Relaxed surfaces of Ta4MoAs4 (I4/m)

Miller indices refer to the conventional cell with roughly a = 9.8 Å, c = 3.4 Å. A slab's termination, or an adsorbate's site, needn't be the most stable one. Unless it was free, the lattice is the bulk crystal's, which may come from another functional.

A (110) slab (8 As, 2 Mo and 8 Ta atoms), relaxed in r2SCAN:
18
Lattice="3.4547 0 0 1.7274 6.8938 0 0 0 26.4411" pbc="T T F"
As 1.727 5.341 7.428
Ta 1.727 0.389 7.779
As 3.455 2.315 8.146
Ta 3.455 4.616 9.308
Mo 1.728 6.857 9.758
Ta 1.727 2.212 10.206
As 1.727 4.575 11.348
Ta 3.455 6.432 12.012
As 3.455 1.57 12.069
Ta 3.455 0.462 14.429
As 3.455 5.324 14.372
As 1.727 2.319 15.093
Ta 1.727 4.682 16.235
Mo 1.727 0.037 16.683
Ta 3.455 2.277 17.133
As 3.455 4.578 18.295
Ta 1.727 6.505 18.662
As 1.727 1.553 19.013

A (110) slab with H added as an adsorbate (16 As, 1 H, 4 Mo and 16 Ta atoms), relaxed in r2SCAN with the first 18 atoms held:
37
Lattice="6.9095 0 0 1.7274 6.8938 0 0 0 26.4411" pbc="T T F"
As 1.727 5.341 6.178
As 5.182 5.341 6.178
Ta 1.727 0.389 6.529
Ta 5.182 0.389 6.529
As 3.455 2.315 6.896
As 6.91 2.315 6.896
Ta 3.455 4.616 8.058
Ta 6.91 4.616 8.058
Mo 1.728 6.857 8.508
Mo 5.182 6.857 8.508
Ta 1.727 2.212 8.956
Ta 5.182 2.212 8.956
As 1.727 4.575 10.098
As 5.182 4.575 10.098
As 3.455 1.57 10.819
As 6.91 1.57 10.819
Ta 3.455 6.432 10.762
Ta 6.91 6.432 10.762
As 3.455 5.316 13.107
As 6.906 5.315 13.108
Ta 3.456 0.454 13.206
Ta 6.906 0.454 13.198
As 1.723 2.319 13.838
As 5.184 2.323 13.843
Ta 1.727 4.689 14.969
Ta 5.179 4.7 14.982
Mo 1.718 0.018 15.418
Mo 5.191 0.016 15.417
Ta 3.454 2.246 15.873
Ta 6.909 2.243 15.883
As 3.447 4.571 17.039
As 6.915 4.57 17.038
Ta 1.724 6.475 17.423
Ta 5.181 6.446 17.591
As 1.734 1.516 17.742
As 5.172 1.516 17.74
H 5.184 5.819 19.273

A (110) slab with H added as an adsorbate (16 As, 1 H, 4 Mo and 16 Ta atoms), relaxed in r2SCAN with the first 18 atoms held:
37
Lattice="6.9095 0 0 1.7274 6.8938 0 0 0 26.4411" pbc="T T F"
As 1.727 5.341 6.178
As 5.182 5.341 6.178
Ta 1.727 0.389 6.529
Ta 5.182 0.389 6.529
As 3.455 2.315 6.896
As 6.91 2.315 6.896
Ta 3.455 4.616 8.058
Ta 6.91 4.616 8.058
Mo 1.728 6.857 8.508
Mo 5.182 6.857 8.508
Ta 1.727 2.212 8.956
Ta 5.182 2.212 8.956
As 1.727 4.575 10.098
As 5.182 4.575 10.098
As 3.455 1.57 10.819
As 6.91 1.57 10.819
Ta 3.455 6.432 10.762
Ta 6.91 6.432 10.762
As 3.454 5.347 13.135
As 6.907 5.323 13.08
Ta 3.458 0.471 13.215
Ta 6.905 0.473 13.215
As 5.19 2.356 13.797
As 1.721 2.34 13.866
Ta 1.673 4.715 14.971
Ta 5.232 4.706 14.986
Mo 5.2 0.009 15.406
Mo 1.704 0.052 15.447
Ta 3.523 2.177 15.856
Ta 6.841 2.283 15.892
As 3.456 4.46 16.915
As 6.9 4.68 17.084
Ta 1.959 6.452 17.568
Ta 4.948 6.479 17.564
As 1.714 1.723 17.688
As 5.191 1.36 17.774
H 3.465 6.226 18.895
